Relaxed point defects in La2Mo3O12 (C2/c)

Each is one defect in a periodic cell, named by the atoms that it adds and removes. Nearby atoms may have rearranged, and its site needn't be the most stable one. Unless it was free, the lattice is the bulk crystal's, which may come from another functional.

Mo in place of one O atom (La12Mo19O71, charge +4), loosely relaxed in r2SCAN:
102
Lattice="0 11.9098 0 3.7726 0 -11.4288 -11.3906 5.9549 0.0007" pbc="T T T"
O 3.044 3.146 -11.047
O 2.391 12.408 -11.022
O -1.439 6.461 -10.913
O -0.654 9.187 -10.947
O -5.199 12.403 -10.893
O -4.469 15.084 -10.947
Mo 0.947 1.571 -10.665
Mo -6.625 13.484 -10.57
La -6.726 7.335 -10.491
Mo -2.888 7.51 -10.539
O 3.286 6.628 -10.36
La 0.925 7.39 -10.379
O -0.49 12.538 -10.307
La -2.869 13.343 -10.335
O -4.367 6.639 -10.206
O -5.322 9.482 -10.106
O -1.482 3.544 -10.02
O 2.402 9.462 -9.989
O 1.216 2.367 -9.111
O -7.015 5.348 -9.006
O -2.579 8.37 -9.019
O -6.415 14.251 -8.99
O 0.373 5.462 -8.927
O -3.488 11.326 -8.854
Mo -4.869 10.323 -8.6
Mo -0.993 4.457 -8.548
Mo -8.366 16.275 -8.532
O -6.203 11.336 -8.159
O -2.301 5.519 -8.078
O -7.063 8.157 -8.105
O 1.815 11.476 -8.02
O -3.146 14.068 -7.976
O 0.933 8.041 -7.943
O -4.622 9.15 -7.151
O -0.55 3.481 -7.085
La 0.806 1.43 -6.956
O -8.003 15.365 -7
O -1.296 12.34 -6.883
La -2.575 7.562 -6.779
O -4.848 6.491 -6.708
Mo -6.184 7.814 -6.679
La -6.572 13.323 -6.734
O -8.885 12.079 -6.52
Mo -2.817 13.21 -6.487
Mo 1.07 7.226 -6.411
O -5.227 15.452 -6.283
O -1.152 9.393 -6.188
O -0.509 6.425 -6.074
O -4.398 12.342 -6.143
O -8.807 8.926 -6.043
O -7.124 6.351 -5.684
Mo -5.008 5.004 -5.416
O -2.502 2.476 -5.254
O 1.421 8.418 -5.191
O 0.736 11.417 -5.154
O -6.904 11.386 -5.068
O -3.311 5.2 -5.047
O -6.055 8.744 -4.99
Mo -8.484 10.541 -4.958
Mo -0.844 10.526 -4.887
La -1.024 4.371 -4.625
Mo -7.781 8.051 -4.636
O -2.329 11.494 -4.642
La -8.474 16.217 -4.649
O 1.333 5.111 -4.378
La -4.544 10.599 -4.379
O -7.047 14.219 -4.39
O 0.435 2.359 -4.326
O -3.214 8.393 -4.348
O -5.878 4.774 -3.911
O -8.792 6.703 -3.515
O -0.697 9.614 -3.414
O -8.075 9.49 -3.342
O -1.49 6.377 -3.25
O -5.234 12.447 -3.069
Mo 0.945 1.407 -2.933
Mo -2.806 7.438 -2.857
Mo -6.681 13.39 -2.832
O -0.305 12.189 -2.575
O -4.188 6.453 -2.461
O -1.417 3.573 -2.4
O -8.02 12.339 -2.447
O -8.843 15.492 -2.428
O -5.164 9.525 -2.303
O -10.107 8.319 -1.493
O -2.379 8.362 -1.367
O -6.279 14.448 -1.441
O -3.344 11.206 -1.184
O -10.953 11.15 -1.128
La -4.852 4.585 -1.03
O -7.204 5.298 -1.043
La -0.998 10.373 -0.997
La -8.588 10.47 -1.029
Mo -1.074 4.356 -0.858
Mo -4.825 10.345 -0.781
Mo -8.625 16.216 -0.821
O -3.311 2.705 -0.498
O -10.033 5.423 -0.549
O -2.498 5.413 -0.444
O -7.055 8.628 -0.41
O -6.282 11.379 -0.394
O -10.709 14.656 -0.436

Mo in place of one O atom (La12Mo19O71, charge +6, atomic moments summing to 1.9 μB), loosely relaxed in r2SCAN:
102
Lattice="0 11.9098 0 3.7726 0 -11.4288 -11.3906 5.9549 0.0007" pbc="T T T"
O -1.44 6.455 -11.07
O -0.636 9.409 -11.062
Mo -6.381 13.112 -11.077
O -4.976 14.702 -11.1
O 2.406 12.537 -10.971
O -4.878 12.209 -10.814
O 3.157 3.225 -10.738
Mo 1.069 1.769 -10.608
Mo -2.896 7.426 -10.568
O -0.404 12.751 -10.632
O -4.365 6.523 -10.265
La 0.669 7.611 -10.297
La -2.727 13.308 -10.257
La -6.623 7.403 -10.243
O -1.378 3.52 -10.068
O 2.305 9.54 -10.1
O -5.088 9.418 -9.968
O -7.151 13.512 -9.607
O -2.439 8.216 -9.066
O 1.198 2.346 -8.968
O -7.301 5.469 -8.93
O 0.312 5.58 -8.933
O -3.16 11.33 -8.892
Mo -1.003 4.489 -8.573
Mo 2.737 10.4 -8.553
Mo -4.582 10.396 -8.525
O -2.395 5.47 -8.228
O 1.428 11.428 -8.075
O -5.868 11.507 -8.129
O -3.295 14.182 -8.062
O -7.039 8.346 -8.013
O 0.81 8.349 -7.96
O -0.631 3.535 -7.089
O -8.107 15.382 -7.111
O -4.233 9.454 -7.028
O -5.198 6.585 -6.886
La -2.905 7.364 -6.767
La -6.559 13.386 -6.81
La 0.908 1.531 -6.679
O -1.418 12.643 -6.692
O -9.013 12.514 -6.599
Mo -6.653 7.508 -6.524
Mo -2.909 13.527 -6.463
Mo 0.891 7.5 -6.448
O -0.515 6.423 -6.274
O -8.193 6.603 -6.104
O -1.085 9.048 -6.1
O -5.1 15.193 -6.11
O 1.967 3.855 -5.958
O -4.296 12.471 -5.98
O -6.314 8.674 -5.269
O -7.043 11.47 -5.309
O -2.581 2.824 -5.201
O 0.569 11.308 -5.219
O -3.145 5.456 -5.146
O 1.3 8.583 -4.976
Mo -8.709 10.94 -4.87
Mo -4.627 4.402 -4.821
Mo -0.779 10.209 -4.818
La -8.385 16.527 -4.771
La -0.925 4.457 -4.667
O -6.078 5.37 -4.551
La -4.771 10.413 -4.644
O -2.253 11.039 -4.495
O -7.108 14.335 -4.273
O 0.472 2.369 -4.244
O 1.256 6.092 -4.236
O -3.197 8.34 -4.248
O -8.458 10.026 -3.407
O -4.468 3.571 -3.286
O -9.112 6.325 -3.158
O -0.959 6.738 -3.2
O -0.429 9.317 -3.207
Mo 0.946 7.771 -3.08
O -5.718 12.211 -3.071
Mo -10.463 7.369 -2.789
Mo -2.62 7.431 -2.838
Mo -6.896 13.429 -2.762
O -9.128 15.324 -2.559
O -3.753 6.174 -2.48
O -5.238 9.52 -2.407
O -0.428 12.289 -2.422
O -8.552 12.733 -2.346
O -0.984 3.988 -2.191
O -2.491 8.419 -1.37
O -3.395 11.329 -1.443
O -10.031 8.313 -1.306
O -6.385 14.39 -1.337
O -10.892 13.99 -1.103
La -4.803 4.47 -1.035
O -7.345 5.025 -1.003
La -8.481 10.267 -0.982
Mo -4.858 10.453 -0.978
La -1.217 10.53 -0.987
Mo -8.807 16.044 -0.904
Mo -1.067 4.433 -0.51
O -6.331 11.43 -0.527
O -2.885 3.108 -0.422
O -6.995 8.569 -0.439
O -10.155 17.074 -0.448
O -10.891 11.462 -0.328
O -2.28 5.669 -0.145

Mo in place of one O atom (La12Mo19O71, charge +8), loosely relaxed in r2SCAN:
102
Lattice="0 11.9098 0 3.7726 0 -11.4288 -11.3906 5.9549 0.0007" pbc="T T T"
O -4.986 14.695 -11.201
O 3.609 5.915 -11.126
O -1.513 6.425 -11.098
O -0.597 9.57 -11.149
O 2.336 12.549 -10.957
O -5.099 12.13 -10.889
Mo -6.527 13.129 -10.92
O 3.238 3.334 -10.712
O -0.512 12.664 -10.683
Mo 0.948 1.7 -10.622
Mo -2.95 7.383 -10.563
La 0.54 7.614 -10.353
La -2.836 13.34 -10.302
O -4.417 6.501 -10.196
La -6.661 7.375 -10.229
O -1.321 3.453 -10.106
O 2.301 9.455 -10.109
O -5.085 9.378 -9.986
O -6.839 13.847 -9.389
O -2.364 8.181 -9.106
O 1.135 2.301 -9.01
O 0.318 5.538 -8.96
O -3.258 11.368 -8.955
O -7.317 5.404 -8.939
Mo -0.975 4.432 -8.593
Mo 2.733 10.33 -8.556
Mo -4.628 10.376 -8.539
O -2.367 5.421 -8.267
O 1.431 11.381 -8.104
O -5.931 11.46 -8.132
O -3.249 14.196 -8.066
O -6.95 8.316 -7.994
O 0.815 8.269 -7.993
O -0.574 3.517 -7.081
O -4.193 9.439 -7.055
O -8.164 15.352 -7.058
O -5.159 6.53 -6.781
La -2.901 7.326 -6.827
La -6.486 13.45 -6.833
La 0.944 1.492 -6.692
O -1.357 12.585 -6.749
Mo -6.608 7.499 -6.484
Mo -2.84 13.482 -6.501
Mo 0.81 7.528 -6.44
O -9.05 12.579 -6.378
O -0.473 6.346 -6.323
O -8.16 6.611 -6.085
O -5.101 15.297 -6.078
O -0.885 8.912 -6.007
O -9.31 9.799 -5.991
O -4.267 12.471 -6.029
O -6.984 11.452 -5.362
O -2.516 2.754 -5.221
O -3.056 5.474 -5.154
O -6.279 8.684 -5.248
O 0.637 11.263 -5.188
Mo -8.636 10.954 -4.923
Mo -4.595 4.488 -4.8
O 1.35 8.496 -4.772
Mo -0.704 10.189 -4.76
La -0.929 4.375 -4.654
La -4.722 10.428 -4.684
La -8.293 16.548 -4.742
O -2.184 11.028 -4.568
O -6.041 5.433 -4.413
O -3.146 8.416 -4.268
O -7.001 14.374 -4.271
O 0.515 2.354 -4.234
O 1.192 6.033 -4.094
O -8.427 10.091 -3.427
O -4.348 3.611 -3.306
O -0.864 6.848 -3.258
O -9.096 6.268 -3.121
Mo 0.986 7.65 -3.105
O -0.391 9.332 -3.139
O -5.671 12.22 -3.114
Mo -2.602 7.474 -2.882
Mo -10.455 7.316 -2.787
Mo -6.84 13.439 -2.792
O -3.743 6.227 -2.6
O -9.164 15.311 -2.589
O -0.448 12.258 -2.46
O -8.595 12.815 -2.524
O -5.243 9.591 -2.409
O -0.785 4.267 -2.034
O -3.399 11.444 -1.56
O -2.48 8.388 -1.376
O -6.335 14.386 -1.378
O -10.034 8.246 -1.302
O -10.761 13.802 -1.271
La -4.853 4.523 -1.079
O -7.38 5.029 -1.018
La -8.458 10.154 -0.997
Mo -4.877 10.603 -1.041
La -1.295 10.562 -0.969
Mo -8.856 16.062 -0.938
O -6.443 11.506 -0.62
O -2.844 3.06 -0.467
O -7.01 8.51 -0.456
O -10.23 17.052 -0.451
Mo -1.328 4.426 -0.397
O -2.684 5.601 -0.217

Mo in place of one O atom (La12Mo19O71, charge -2, atomic moments summing to 1.8 μB), loosely relaxed in r2SCAN:
102
Lattice="0 11.9098 0 3.7726 0 -11.4288 -11.3906 5.9549 0.0007" pbc="T T T"
O 2.558 0.575 -11.013
O -4.773 14.899 -10.989
O -1.413 6.455 -10.894
O -0.635 9.25 -10.92
O -5.024 12.276 -10.788
Mo -6.528 13.406 -10.768
O 3.225 6.484 -10.706
Mo 0.977 1.407 -10.582
La 0.986 7.358 -10.484
La -6.615 7.542 -10.463
Mo -2.854 7.48 -10.499
La -2.857 13.343 -10.4
O -4.381 6.625 -10.229
O 2.471 9.491 -10.161
O -0.521 12.473 -10.166
O -1.401 3.53 -10.051
O -4.971 9.383 -9.888
O 1.382 2.299 -9.116
O -6.712 14.049 -9.078
O -7.142 5.48 -9.003
O -2.512 8.274 -8.963
O 0.383 5.47 -8.928
O -3.294 11.486 -8.782
Mo -1.002 4.469 -8.569
Mo -8.482 16.34 -8.646
Mo -4.654 10.433 -8.471
O 1.561 11.437 -8.285
O -2.36 5.489 -8.156
O 0.812 8.197 -8.054
O -6.984 8.294 -8.125
O -6.077 11.375 -8.12
O -3.219 14.277 -8.085
O -0.575 3.463 -7.144
O -8.125 15.446 -7.107
O -4.294 9.49 -6.977
O -5.206 6.537 -6.856
La 0.91 1.49 -6.79
O -1.399 12.576 -6.835
La -6.667 13.364 -6.782
La -2.893 7.419 -6.677
Mo -6.685 7.462 -6.599
Mo -2.907 13.453 -6.565
Mo 0.868 7.424 -6.489
O -9.074 12.342 -6.542
O -8.203 6.528 -6.233
O -0.616 6.452 -6.175
O -1.252 9.193 -6.197
O -4.373 12.46 -6.154
O -5.135 15.219 -6.138
O -9.166 9.473 -6.047
O -2.573 2.682 -5.266
O -6.368 8.606 -5.323
O -7.074 11.368 -5.289
O 0.514 11.377 -5.307
O 1.207 8.591 -5.208
O -3.27 5.444 -5.125
Mo -0.949 10.362 -4.912
Mo -8.681 10.658 -4.857
Mo -4.772 4.437 -4.834
La -8.541 16.324 -4.774
O -6.266 5.335 -4.59
La -4.848 10.465 -4.573
O -2.446 11.235 -4.63
La -1.047 4.453 -4.448
O -3.332 8.385 -4.381
O -7.281 14.202 -4.443
O 0.475 2.377 -4.317
O 1.204 5.588 -4.177
O -9.059 6.317 -3.379
O -0.636 9.573 -3.372
O -8.291 9.796 -3.397
O -4.532 3.572 -3.33
O -1.244 6.769 -3.203
O -5.624 12.29 -3.164
Mo -10.414 7.315 -2.917
Mo -2.921 7.468 -2.842
Mo -6.954 13.431 -2.783
O -4.333 6.426 -2.551
O -0.389 12.26 -2.502
O -8.743 15.474 -2.474
O -1.199 4.011 -2.291
Mo 0.692 6.672 -2.346
O -4.987 9.549 -2.321
O -8.562 12.583 -2.236
O -9.846 8.142 -1.451
O -2.512 8.466 -1.351
O -6.329 14.269 -1.26
La -0.962 10.351 -1.074
La -4.547 4.511 -1.046
Mo -0.549 5.177 -0.951
O -3.279 11.352 -1.014
O -10.811 14.243 -0.981
O -7.08 5.127 -0.887
La -8.607 10.411 -0.9
Mo -4.75 10.38 -0.784
Mo -8.574 16.152 -0.848
O -2.524 5.66 -0.649
O -9.996 17.203 -0.515
O -3.152 2.575 -0.388
O -6.949 8.595 -0.39
O -6.246 11.337 -0.424
O -10.847 9.976 -0.037

Mo in place of one O atom (La12Mo19O71, charge +3, atomic moments summing to 0.9 μB), loosely relaxed in r2SCAN:
102
Lattice="0 11.9098 0 3.7726 0 -11.4288 -11.3906 5.9549 0.0007" pbc="T T T"
O 3.041 3.152 -11.042
O 2.392 12.416 -11.012
O -1.431 6.458 -10.92
O -0.644 9.191 -10.943
O -5.198 12.394 -10.899
O -4.473 15.067 -10.942
Mo 0.943 1.574 -10.661
Mo -6.62 13.476 -10.568
La -6.723 7.338 -10.485
Mo -2.877 7.506 -10.534
O 3.284 6.627 -10.359
La 0.929 7.395 -10.373
O -0.496 12.54 -10.317
La -2.866 13.33 -10.33
O -4.362 6.643 -10.205
O -5.326 9.477 -10.114
O -1.489 3.544 -10.035
O 2.386 9.473 -9.99
O 1.195 2.375 -9.11
O -7.015 5.331 -9.011
O -2.559 8.359 -9.016
O -6.404 14.238 -8.991
O 0.377 5.453 -8.945
O -3.489 11.324 -8.857
Mo -0.994 4.455 -8.561
Mo -4.884 10.329 -8.608
Mo -8.383 16.287 -8.531
O -6.217 11.343 -8.171
O -2.299 5.522 -8.102
O -7.097 8.096 -8.125
O 1.814 11.502 -8.016
O -3.112 14.051 -7.978
O 0.936 8.03 -7.944
O -4.64 9.147 -7.183
O -0.552 3.491 -7.092
O -8.023 15.361 -7.013
La 0.877 1.49 -6.899
O -1.249 12.353 -6.867
La -2.59 7.545 -6.769
O -4.83 6.505 -6.719
Mo -6.218 7.788 -6.677
La -6.577 13.317 -6.717
O -8.889 12.075 -6.528
Mo -2.793 13.191 -6.483
Mo 1.073 7.212 -6.41
O -5.276 15.5 -6.268
O -1.186 9.418 -6.196
O -4.399 12.341 -6.169
O -0.519 6.424 -6.081
O -8.769 8.995 -6.049
O -7.068 6.267 -5.669
Mo -5.052 5.049 -5.391
O -2.503 2.473 -5.26
O 1.433 8.407 -5.193
O 0.746 11.403 -5.175
O -6.081 8.793 -5.069
O -6.909 11.426 -5.054
O -3.331 5.231 -5.046
Mo -8.469 10.509 -4.896
Mo -0.86 10.561 -4.91
O -2.353 11.523 -4.671
La -1.024 4.377 -4.637
Mo -7.795 7.967 -4.585
La -8.464 16.225 -4.642
O 0.4 2.352 -4.374
O 1.326 5.11 -4.389
O -3.217 8.387 -4.355
La -4.596 10.577 -4.434
O -7.032 14.229 -4.38
O -5.866 4.77 -3.859
O -8.825 6.622 -3.431
O -0.731 9.641 -3.435
O -8.052 9.523 -3.286
O -1.487 6.389 -3.244
O -5.223 12.423 -3.066
Mo 0.946 1.427 -2.953
Mo -2.803 7.45 -2.856
Mo -6.666 13.376 -2.837
O -0.296 12.192 -2.59
O -1.421 3.579 -2.402
O -4.182 6.466 -2.446
O -8.021 12.348 -2.441
O -8.846 15.486 -2.415
O -5.107 9.511 -2.306
O -10.112 8.329 -1.495
O -2.367 8.373 -1.365
O -6.265 14.433 -1.444
O -3.324 11.218 -1.156
La -8.586 10.444 -1.057
O -10.958 11.156 -1.129
La -4.855 4.583 -1.047
O -7.205 5.283 -1.017
La -0.987 10.388 -1.013
Mo -1.076 4.359 -0.858
Mo -4.806 10.345 -0.787
Mo -8.633 16.207 -0.811
O -3.308 2.709 -0.497
O -10.04 5.404 -0.513
O -2.499 5.418 -0.447
O -7.031 8.629 -0.402
O -6.271 11.371 -0.41
O -10.715 14.653 -0.43

Mo in place of one O atom (La12Mo19O71, charge +1, atomic moments summing to 1 μB), loosely relaxed in r2SCAN:
102
Lattice="0 11.9098 0 3.7726 0 -11.4288 -11.3906 5.9549 0.0007" pbc="T T T"
O 3.094 3.222 -10.958
O -0.623 9.264 -10.974
O 2.42 12.45 -10.955
O -5.186 12.493 -10.981
O -4.417 15.271 -10.985
O -1.414 6.481 -10.947
Mo 0.947 1.578 -10.652
Mo -6.642 13.513 -10.608
Mo -2.894 7.467 -10.535
O 3.259 6.664 -10.389
La 0.903 7.408 -10.43
La -2.882 13.406 -10.377
O -4.371 6.55 -10.251
La -6.706 7.381 -10.269
O -0.515 12.565 -10.329
O -1.425 3.539 -10.083
O 2.311 9.469 -10.066
O -5.285 9.42 -9.908
O 1.18 2.394 -9.109
O -7.039 17.113 -9.068
O 0.396 5.462 -8.981
O -2.6 8.301 -9.015
O -3.47 11.436 -8.951
O -6.376 14.265 -9.044
Mo -0.978 4.464 -8.6
Mo -8.459 16.24 -8.585
Mo -4.818 10.421 -8.493
O -2.308 5.527 -8.239
O -6.204 11.434 -8.187
O 1.78 11.495 -8.051
O 0.814 8.093 -8.039
O -3.014 14.123 -8.017
O -7.222 7.685 -7.858
O -0.544 3.527 -7.106
O -8.156 15.237 -7.122
O -4.454 9.451 -7.01
La 0.855 1.478 -6.886
O -1.313 12.265 -6.943
La -2.771 7.458 -6.716
La -6.574 13.375 -6.74
O -8.942 12.21 -6.592
Mo 0.98 7.295 -6.493
Mo -2.781 13.188 -6.541
Mo -6.771 7.143 -6.254
O -4.989 15.226 -6.265
O -0.557 6.419 -6.183
O -8.88 9.304 -6.167
O -1.274 9.304 -6.181
O -4.38 12.345 -6.25
O -4.869 6.609 -6.079
O -6.748 5.267 -5.662
O -3.041 5.137 -5.425
Mo -4.809 4.76 -5.314
O 0.587 11.385 -5.26
O -2.319 2.355 -5.249
O 1.28 8.48 -5.244
O -6.938 11.44 -5.217
O -6.425 8.452 -4.861
Mo -0.968 10.484 -4.921
Mo -8.593 10.714 -4.923
O -2.478 11.387 -4.686
La -8.663 16.306 -4.688
La -0.929 4.327 -4.644
Mo -8.322 8.179 -4.576
La -4.775 10.411 -4.612
O 1.251 5.425 -4.408
O -7.09 14.319 -4.386
O 0.886 2.384 -4.329
O -3.215 8.423 -4.303
O -5.037 4.334 -3.627
O -8.857 6.649 -3.427
O -0.72 9.625 -3.411
O -1.583 6.31 -3.262
O -8.096 9.829 -3.31
O -5.282 12.412 -3.225
Mo -6.657 13.429 -2.88
Mo -2.802 7.478 -2.827
Mo -10.478 7.377 -2.656
O -0.488 12.292 -2.642
O -8.018 12.421 -2.467
O -1.214 3.474 -2.382
O -4.226 6.603 -2.366
O -8.836 15.566 -2.39
O -5.048 9.582 -2.32
O -6.203 14.413 -1.437
O -2.297 8.391 -1.346
O -7.133 5.4 -1.159
O -9.973 8.38 -1.247
La -4.799 4.563 -1.111
La -0.978 10.466 -1.053
O -10.921 11.2 -1.104
O -3.29 11.321 -1.139
La -8.55 10.47 -1.002
Mo -8.594 16.393 -0.854
Mo -1.009 4.342 -0.849
Mo -4.77 10.426 -0.809
O -10.055 5.583 -0.64
O -3.218 2.708 -0.521
O -2.459 5.392 -0.523
O -7.036 8.634 -0.366
O -6.26 11.419 -0.448
O -10.712 14.737 -0.42

Mo in place of one O atom (La12Mo19O71, charge +5, atomic moments summing to 0.9 μB), loosely relaxed in r2SCAN:
102
Lattice="0 11.9098 0 3.7726 0 -11.4288 -11.3906 5.9549 0.0007" pbc="T T T"
O -1.448 6.463 -11.066
O -0.637 9.379 -11.06
O -4.942 14.733 -11.058
O 2.406 12.509 -10.975
Mo -6.367 13.19 -10.965
O -4.832 12.188 -10.852
O 3.122 3.193 -10.752
Mo 1.072 1.758 -10.622
Mo -2.903 7.442 -10.573
O -0.403 12.742 -10.633
O -4.369 6.53 -10.284
La -6.637 7.405 -10.259
La 0.683 7.588 -10.306
La -2.749 13.284 -10.285
O -1.396 3.53 -10.064
O 2.295 9.536 -10.105
O -5.088 9.393 -9.955
O -7.157 13.563 -9.486
O -2.462 8.221 -9.058
O 1.184 2.341 -8.974
O -7.303 5.461 -8.936
O 0.299 5.579 -8.927
O -3.138 11.311 -8.89
Mo -1.018 4.487 -8.57
Mo 2.734 10.393 -8.558
Mo -4.572 10.392 -8.532
O -2.408 5.47 -8.218
O 1.429 11.425 -8.076
O -5.855 11.504 -8.131
O -3.285 14.183 -8.069
O -7.061 8.34 -8.016
O 0.812 8.345 -7.961
O -0.64 3.535 -7.085
O -8.112 15.39 -7.105
O -4.236 9.456 -7.028
O -5.201 6.59 -6.905
La -2.906 7.369 -6.762
La -6.573 13.386 -6.826
La 0.906 1.544 -6.691
O -1.415 12.649 -6.686
O -9.019 12.522 -6.579
Mo -6.66 7.504 -6.531
Mo -2.908 13.535 -6.468
Mo 0.886 7.512 -6.436
O -0.523 6.433 -6.259
O -8.199 6.602 -6.106
O -1.093 9.06 -6.111
O -5.09 15.193 -6.131
O -4.292 12.475 -5.989
O 1.954 3.868 -5.935
O -6.321 8.672 -5.278
O -7.051 11.479 -5.296
O -2.585 2.831 -5.2
O 0.564 11.316 -5.221
O -3.157 5.457 -5.145
O 1.288 8.602 -4.983
Mo -4.633 4.397 -4.831
Mo -0.779 10.211 -4.821
Mo -8.719 10.951 -4.841
La -8.395 16.518 -4.769
La -4.777 10.417 -4.654
La -0.922 4.471 -4.645
O -6.085 5.369 -4.579
O -2.255 11.039 -4.495
O -3.221 8.34 -4.27
O -7.082 14.352 -4.296
O 0.463 2.372 -4.241
O 1.243 6.093 -4.211
O -8.457 10.023 -3.392
O -4.484 3.566 -3.294
O -9.109 6.335 -3.167
O -1.015 6.728 -3.222
O -0.438 9.325 -3.209
O -5.658 12.227 -3.093
Mo 0.938 7.782 -3.029
Mo -2.655 7.426 -2.851
Mo -10.462 7.374 -2.787
Mo -6.855 13.434 -2.789
O -9.095 15.318 -2.567
O -3.797 6.178 -2.484
O -5.213 9.5 -2.424
O -0.422 12.288 -2.417
O -8.485 12.713 -2.398
O -0.953 4.009 -2.184
O -2.499 8.41 -1.381
O -3.374 11.298 -1.435
O -10.031 8.311 -1.302
O -6.372 14.385 -1.344
O -10.872 13.979 -1.137
La -4.785 4.463 -1.023
O -7.331 5.018 -1.011
Mo -4.841 10.422 -0.985
La -1.191 10.501 -0.989
La -8.506 10.32 -0.947
Mo -8.791 16.031 -0.904
O -6.299 11.415 -0.552
Mo -1.015 4.469 -0.501
O -10.142 17.065 -0.458
O -2.917 3.065 -0.444
O -7.001 8.589 -0.437
O -10.898 11.464 -0.278
O -2.307 5.639 -0.142

Mo in place of one O atom (La12Mo19O71, charge +7, atomic moments summing to 0.9 μB), loosely relaxed in r2SCAN:
102
Lattice="0 11.9098 0 3.7726 0 -11.4288 -11.3906 5.9549 0.0007" pbc="T T T"
O -7.669 11.75 -11.199
O -1.5 6.428 -11.083
O -0.628 9.512 -11.113
O -4.892 14.738 -11.145
O 2.358 12.497 -10.955
Mo -6.511 13.133 -10.967
O -5.035 12.183 -10.945
O 3.173 3.228 -10.717
O -0.486 12.662 -10.673
Mo 0.987 1.681 -10.623
Mo -2.941 7.388 -10.562
La 0.556 7.608 -10.328
La -2.811 13.339 -10.307
O -4.401 6.491 -10.211
La -6.649 7.356 -10.247
O -1.343 3.485 -10.087
O 2.275 9.466 -10.108
O -5.096 9.391 -9.994
O -6.883 13.852 -9.446
O -2.389 8.187 -9.093
O 1.137 2.287 -9.003
O -7.313 5.401 -8.951
O -3.255 11.363 -8.959
O 0.303 5.564 -8.918
Mo -0.993 4.451 -8.574
Mo 2.731 10.335 -8.561
Mo -4.636 10.386 -8.549
O -2.384 5.436 -8.234
O -5.939 11.484 -8.169
O 1.441 11.39 -8.088
O -3.24 14.198 -8.069
O -6.979 8.326 -8.017
O 0.824 8.31 -7.972
O -0.592 3.526 -7.071
O -4.22 9.455 -7.058
O -8.136 15.358 -7.076
O -5.171 6.557 -6.828
La -2.898 7.349 -6.798
La -6.503 13.439 -6.844
La 0.93 1.512 -6.685
O -1.375 12.601 -6.727
Mo -6.621 7.511 -6.508
Mo -2.856 13.501 -6.49
Mo 0.845 7.549 -6.42
O -9.038 12.559 -6.422
O -0.486 6.407 -6.259
O -8.167 6.619 -6.098
O -0.983 8.989 -6.076
O -5.077 15.249 -6.11
O -9.357 9.826 -5.972
O -4.269 12.465 -6.03
O -6.996 11.446 -5.352
O -6.287 8.689 -5.264
O -2.529 2.776 -5.21
O -3.088 5.459 -5.159
O 0.611 11.294 -5.211
O 1.323 8.593 -4.884
Mo -8.656 10.975 -4.909
Mo -4.599 4.442 -4.816
Mo -0.71 10.185 -4.793
La -8.323 16.538 -4.761
La -4.719 10.419 -4.669
La -0.931 4.418 -4.642
O -6.046 5.397 -4.478
O -2.184 11.019 -4.517
O -3.165 8.385 -4.271
O -7.012 14.366 -4.301
O 0.485 2.372 -4.228
O 1.21 6.098 -4.093
O -8.46 10.091 -3.422
O -4.386 3.579 -3.307
O -9.1 6.302 -3.161
O -0.93 6.797 -3.225
O -0.365 9.31 -3.167
Mo 0.992 7.712 -3.09
O -5.66 12.212 -3.113
Mo -2.619 7.447 -2.868
Mo -10.455 7.339 -2.786
Mo -6.829 13.442 -2.808
O -3.755 6.189 -2.569
O -9.144 15.298 -2.599
O -8.532 12.792 -2.483
O -5.238 9.567 -2.404
O -0.427 12.267 -2.426
O -0.835 4.194 -2.045
O -3.368 11.385 -1.518
O -2.498 8.385 -1.369
O -6.331 14.388 -1.379
O -10.011 8.268 -1.304
La -4.835 4.499 -1.065
O -7.366 5.042 -1.055
O -10.808 13.942 -1.14
La -8.437 10.192 -0.999
La -1.234 10.506 -0.977
Mo -4.854 10.555 -1.019
Mo -8.818 16.041 -0.929
O -6.393 11.478 -0.594
O -2.869 3.026 -0.464
O -7.015 8.512 -0.454
Mo -1.285 4.412 -0.385
O -10.187 17.042 -0.447
O -2.656 5.555 -0.163
